Relaxed structures from a DFT study of the etch step CH3F(g) → CH3 (on 1 O) + F (on 1 Zr) (CH3F breaking its C-F bond) on bare monoclinic ZrO2(-111)

They can include metastable forms and reference structures, such as a clean host or a free molecule. Learned potentials proposed many of the starting structures, and made any amorphous part.

A slab (CFH3O72Zr36), relaxed in r2SCAN+rVV10 with the first 36 atoms held:
113
Lattice="11.9703 0 0 -4.9808 11.1149 0 0 0 25" pbc="T T F"
O 8.003 3.232 6
O 2.352 6.937 6
O -3.298 10.642 6
O 10.682 0.442 6.446
O 5.031 4.147 6.446
O -0.619 7.852 6.446
O 4.436 0.532 6.537
O -1.214 4.237 6.537
O 5.106 7.942 6.537
O 8.232 0.659 6.927
Zr 9.528 2.347 6.899
O 2.582 4.364 6.927
Zr 3.877 6.052 6.899
O -3.069 8.069 6.927
Zr -1.773 9.757 6.899
O 1.8 2.027 7.142
O 8.12 5.732 7.142
O 2.47 9.437 7.142
Zr 3.832 2.599 7.155
Zr -1.819 6.304 7.155
Zr 4.501 10.009 7.155
Zr 6.307 0.128 7.431
Zr 0.589 0.353 7.428
Zr 0.657 3.833 7.431
Zr 6.909 4.058 7.428
Zr 6.976 7.538 7.431
Zr 1.258 7.763 7.428
O 5.876 2.143 7.948
O 0.226 5.848 7.948
O 6.546 9.553 7.948
O -0.562 2.257 8.149
O 5.758 5.962 8.149
O 0.108 9.667 8.149
O 8.593 3.098 8.498
O 2.943 6.803 8.498
O -2.708 10.508 8.498
O 3.775 2.965 9.14
O -1.872 6.669 9.131
O 4.447 10.369 9.138
O 6.696 0.216 9.51
O 1.048 3.92 9.512
O 7.359 7.627 9.508
O 0.244 0.307 9.737
O 6.559 4.008 9.737
O 0.91 7.712 9.74
Zr 5.539 2.071 10.048
Zr 6.209 9.478 10.049
Zr -0.1 5.77 10.05
O 4.247 0.473 10.182
O -1.398 4.174 10.187
O 4.915 7.883 10.203
Zr -0.276 2.293 10.289
Zr 6.041 5.998 10.288
Zr 0.392 9.703 10.287
Zr 8.62 3.612 10.515
Zr 2.962 7.303 10.525
Zr -2.681 11.025 10.517
O 9.744 1.722 10.61
O 4.093 5.428 10.613
O -1.553 9.133 10.624
Zr -2.855 7.537 10.743
Zr 8.451 0.132 10.753
Zr 2.794 3.839 10.771
O 1.782 1.895 11.079
O 8.1 5.598 11.061
O 2.453 9.299 11.069
O 7.299 1.982 11.296
O 1.647 5.684 11.309
O -4.002 9.395 11.292
O -1.119 6.613 11.646
O 4.559 2.934 11.671
O 5.236 10.351 11.669
O -0.244 2.823 12.308
O 6.087 6.533 12.303
O 0.445 10.283 12.293
O 8.919 3.648 12.652
O 3.261 7.35 12.68
O -2.384 11.056 12.658
O -3.184 7.471 12.848
O 8.123 0.056 12.855
O 2.458 3.774 12.876
Zr 2.118 9.256 13.343
Zr 1.442 1.854 13.383
Zr 7.696 2.07 13.374
Zr 7.764 5.55 13.37
Zr 2.048 5.785 13.431
Zr -3.609 9.484 13.371
O 0.85 7.612 13.486
Zr 4.525 3.309 13.65
O 6.557 3.874 13.637
Zr -1.147 7.02 13.613
O 0.229 0.179 13.653
Zr 5.187 10.716 13.65
O 5.786 1.537 13.932
Zr -1.181 3.568 13.902
O 0.109 5.27 13.907
Zr 5.151 7.258 13.906
O 6.442 8.959 13.899
Zr -0.504 10.974 13.899
O 3.993 5.337 14.212
O 9.562 1.67 14.272
O -1.741 9.073 14.273
O 3.319 1.753 14.36
O -2.338 5.463 14.361
O 3.985 9.171 14.358
O 0.341 2.681 14.81
O 6.679 6.374 14.805
O 0.998 10.024 14.802
F 2.084 6.491 15.721
H 0.827 8.058 16.091
H 0.17 6.386 16.392
C 1.02 7.061 16.489
H 1.378 7.092 17.514

A slab (CFH3O72Zr36), relaxed in r2SCAN+rVV10 with the first 36 atoms held:
113
Lattice="11.9703 0 0 -4.9808 11.1149 0 0 0 25" pbc="T T F"
O 8.003 3.232 6
O 2.352 6.937 6
O -3.298 10.642 6
O 10.682 0.442 6.446
O 5.031 4.147 6.446
O -0.619 7.852 6.446
O 4.436 0.532 6.537
O -1.214 4.237 6.537
O 5.106 7.942 6.537
O 8.232 0.659 6.927
Zr 9.528 2.347 6.899
O 2.582 4.364 6.927
Zr 3.877 6.052 6.899
O -3.069 8.069 6.927
Zr -1.773 9.757 6.899
O 1.8 2.027 7.142
O 8.12 5.732 7.142
O 2.47 9.437 7.142
Zr 3.832 2.599 7.155
Zr -1.819 6.304 7.155
Zr 4.501 10.009 7.155
Zr 6.307 0.128 7.431
Zr 0.589 0.353 7.428
Zr 0.657 3.833 7.431
Zr 6.909 4.058 7.428
Zr 6.976 7.538 7.431
Zr 1.258 7.763 7.428
O 5.876 2.143 7.948
O 0.226 5.848 7.948
O 6.546 9.553 7.948
O -0.562 2.257 8.149
O 5.758 5.962 8.149
O 0.108 9.667 8.149
O 8.593 3.098 8.498
O 2.943 6.803 8.498
O -2.708 10.508 8.498
O 3.772 2.957 9.14
O -1.877 6.656 9.134
O 4.443 10.359 9.14
O 6.693 0.212 9.512
O 1.044 3.917 9.512
O 7.357 7.625 9.508
O 0.243 0.302 9.736
O 6.56 4.006 9.736
O 0.911 7.711 9.737
Zr 5.538 2.069 10.048
Zr -0.101 5.77 10.051
Zr 6.207 9.475 10.05
O 4.253 0.472 10.208
O -1.393 4.174 10.221
O 4.917 7.882 10.218
Zr -0.276 2.285 10.289
Zr 6.042 5.993 10.287
Zr 0.392 9.698 10.29
Zr 8.618 3.605 10.514
Zr 2.96 7.302 10.526
Zr -2.683 11.02 10.518
O 9.735 1.717 10.591
O 4.091 5.425 10.605
O -1.564 9.136 10.599
Zr -2.855 7.538 10.747
Zr 8.448 0.122 10.759
Zr 2.793 3.836 10.77
O 1.782 1.894 11.078
O 8.103 5.593 11.064
O 2.448 9.293 11.079
O 7.297 1.976 11.297
O 1.646 5.683 11.308
O -4.005 9.391 11.296
O -1.091 6.665 11.644
O 4.562 2.944 11.667
O 5.242 10.361 11.672
O -0.27 2.737 12.318
O 6.083 6.509 12.304
O 0.411 10.197 12.317
O 8.907 3.638 12.654
O 3.234 7.336 12.682
O -2.403 11.054 12.661
O 8.113 0.042 12.859
O 2.453 3.756 12.876
O -3.183 7.459 12.852
Zr 1.432 1.839 13.394
Zr 7.685 2.058 13.376
Zr 7.758 5.542 13.378
Zr 2.043 5.765 13.435
Zr 2.098 9.241 13.385
Zr -3.614 9.476 13.378
Zr 4.52 3.296 13.646
Zr -1.147 6.996 13.62
O 0.229 0.165 13.713
O 6.557 3.863 13.666
O 0.874 7.57 13.681
Zr 5.181 10.703 13.655
O 0.069 5.222 13.766
O 5.766 1.524 13.887
Zr -1.201 3.546 13.886
Zr 5.144 7.246 13.899
O 6.43 8.943 13.874
Zr -0.519 10.957 13.913
O 4 5.336 14.199
O 9.548 1.656 14.281
O -1.753 9.073 14.28
O 3.311 1.746 14.372
O -2.342 5.456 14.377
O 3.981 9.157 14.364
O 0.34 2.706 14.822
O 6.675 6.375 14.807
O 1.002 10.066 14.817
F 1.947 5.809 15.808
H 0.36 4.748 16.482
H 0.173 6.55 16.476
C 0.83 5.707 16.682
H 1.233 5.766 17.69

A slab (CFH3O72Zr36), relaxed in r2SCAN+rVV10 with the first 36 atoms held:
113
Lattice="11.9703 0 0 -4.9808 11.1149 0 0 0 25" pbc="T T F"
O 8.003 3.232 6
O 2.352 6.937 6
O -3.298 10.642 6
O 10.682 0.442 6.446
O 5.031 4.147 6.446
O -0.619 7.852 6.446
O 4.436 0.532 6.537
O -1.214 4.237 6.537
O 5.106 7.942 6.537
O 8.232 0.659 6.927
Zr 9.528 2.347 6.899
O 2.582 4.364 6.927
Zr 3.877 6.052 6.899
O -3.069 8.069 6.927
Zr -1.773 9.757 6.899
O 1.8 2.027 7.142
O 8.12 5.732 7.142
O 2.47 9.437 7.142
Zr 3.832 2.599 7.155
Zr -1.819 6.304 7.155
Zr 4.501 10.009 7.155
Zr 6.307 0.128 7.431
Zr 0.589 0.353 7.428
Zr 0.657 3.833 7.431
Zr 6.909 4.058 7.428
Zr 6.976 7.538 7.431
Zr 1.258 7.763 7.428
O 5.876 2.143 7.948
O 0.226 5.848 7.948
O 6.546 9.553 7.948
O -0.562 2.257 8.149
O 5.758 5.962 8.149
O 0.108 9.667 8.149
O 8.593 3.098 8.498
O 2.943 6.803 8.498
O -2.708 10.508 8.498
O 3.774 2.96 9.142
O -1.873 6.66 9.139
O 4.446 10.369 9.137
O 6.69 0.216 9.511
O 1.047 3.92 9.513
O 7.363 7.625 9.509
O 0.242 0.304 9.738
O 6.561 4.009 9.739
O 0.91 7.71 9.738
Zr -0.105 5.769 10.049
Zr 6.21 9.477 10.048
Zr 5.532 2.074 10.06
O 4.247 0.471 10.2
O -1.399 4.178 10.199
O 4.918 7.884 10.193
Zr -0.276 2.293 10.288
Zr 6.042 5.996 10.289
Zr 0.392 9.701 10.283
Zr 8.618 3.61 10.517
Zr 2.967 7.316 10.516
Zr -2.685 11.018 10.516
O 9.742 1.722 10.606
O 4.092 5.429 10.614
O -1.562 9.13 10.604
Zr 8.448 0.127 10.753
Zr 2.811 3.825 10.776
Zr -2.851 7.535 10.755
O 1.777 1.893 11.078
O 8.099 5.598 11.07
O 2.447 9.305 11.064
O 7.299 1.978 11.292
O 1.649 5.68 11.301
O -4.008 9.385 11.295
O 4.559 2.931 11.688
O -1.085 6.644 11.671
O 5.231 10.348 11.67
O -0.253 2.81 12.309
O 6.072 6.532 12.303
O 0.419 10.213 12.304
O -2.405 11.044 12.649
O 8.911 3.645 12.655
O 3.244 7.366 12.652
O 8.111 0.054 12.855
O 2.47 3.758 12.886
O -3.184 7.464 12.859
Zr 1.431 1.84 13.374
Zr 7.679 2.071 13.364
Zr 7.75 5.55 13.37
Zr 2.031 5.783 13.374
Zr 2.101 9.258 13.377
Zr -3.622 9.475 13.374
O 6.537 3.878 13.603
O 0.216 0.171 13.656
Zr 4.506 3.308 13.713
Zr -1.143 7.004 13.651
O 0.886 7.585 13.667
Zr 5.175 10.714 13.65
O 5.764 1.537 13.906
Zr -1.188 3.555 13.907
O 0.107 5.247 13.895
Zr 5.128 7.261 13.904
O 6.428 8.955 13.905
Zr -0.526 10.959 13.891
O 9.546 1.666 14.276
O 3.896 5.409 14.264
O -1.752 9.08 14.277
O 3.297 1.717 14.36
O -2.345 5.458 14.364
O 3.974 9.169 14.366
O 0.335 2.662 14.809
O 6.649 6.363 14.802
O 0.999 10.083 14.809
F 4.903 3.383 16.042
H 5.51 1.515 16.568
C 4.845 2.289 16.947
H 3.812 1.952 16.975
H 5.178 2.674 17.907
